Tetragonal HfMoCu from first principles

HfMoCu was derived from TiMoCu (P4/nmm; itself a constructed crystal) by replacing Ti by Hf.

We optimised the atoms and lattice with plane-wave r2SCAN in our DFT code, keeping the symmetry. For comparison we relaxed it with the hybrid HSE06 (our DFT code), PBEsol (our DFT code) and the machine-learned potential PET-OMat-S.

Computing times, on virtual CPUs of a shared AMD EPYC server
Method | k-points | One run
r2SCAN (our DFT code) | 12×12×4 | 58 s on 1 CPU
r2SCAN (VASP) | 12×12×4 | not given
PBEsol (our DFT code) | 12×12×4 | 39 s on 1 CPU
TM (VASP) | 12×12×4 | not given
r2SCAN (our DFT code, second run) | 12×12×4 | 33 s on 1 CPU
HSE06 (our DFT code) | 10×10×3 | 50 s on 4 CPUs
PET-OMat-S | n/a | under 1 s on 1 CPU
One run is the wall time to compute the 6-atom cell from scratch, at fixed geometry with those k-points, plus any analysis of its bands, orbitals and charges, which differs between methods.

HSE06 tends to make a metal's bands too wide and its moments too large, so a GGA is often nearer to measurement. The density of states is a broadened average over interpolated bands, and can be 20% or more from the value at the Fermi level itself.

The crystal is tetragonal (P4/nmm). Its primitive cell in fractional coordinates:
a, b, c = 3.237, 3.237, 9.229 Å; α, β, γ = 90°, 90°, 90°
Hf 0.5 0 0.2324
Hf 0 0.5 0.7676
Cu 0.5 0 0.9338
Cu 0 0.5 0.0662
Mo 0.5 0 0.5803
Mo 0 0.5 0.4197

At 0 K, r2SCAN finds no imaginary vibration at the zone centre.

Formation energy (eV/atom): r2SCAN gives −0.157, HSE06 gives −0.139, PBEsol gives −0.154, PET-OMat-S gives −0.165
Volume per atom (Å³): r2SCAN gives 16.11, HSE06 gives 16.24, PBEsol gives 15.79, PET-OMat-S gives 16.30
Bulk modulus (GPa): HSE06 gives 170, PBEsol gives 180, PET-OMat-S gives 162
Density of states at E_F (states/eV per atom): r2SCAN gives 0.43, HSE06 gives 0.35, PBEsol gives 0.45
Shear modulus (GPa): HSE06 gives 83, PBEsol gives 79, PET-OMat-S gives 74
Debye temperature from elasticity (K): HSE06 gives 352, PBEsol gives 344, PET-OMat-S gives 334
Highest phonon at Γ (cm⁻¹): r2SCAN gives 281, HSE06 gives 293, PBEsol gives 278, PET-OMat-S gives 265

It has no band gap in r2SCAN. It has none in HSE06 either.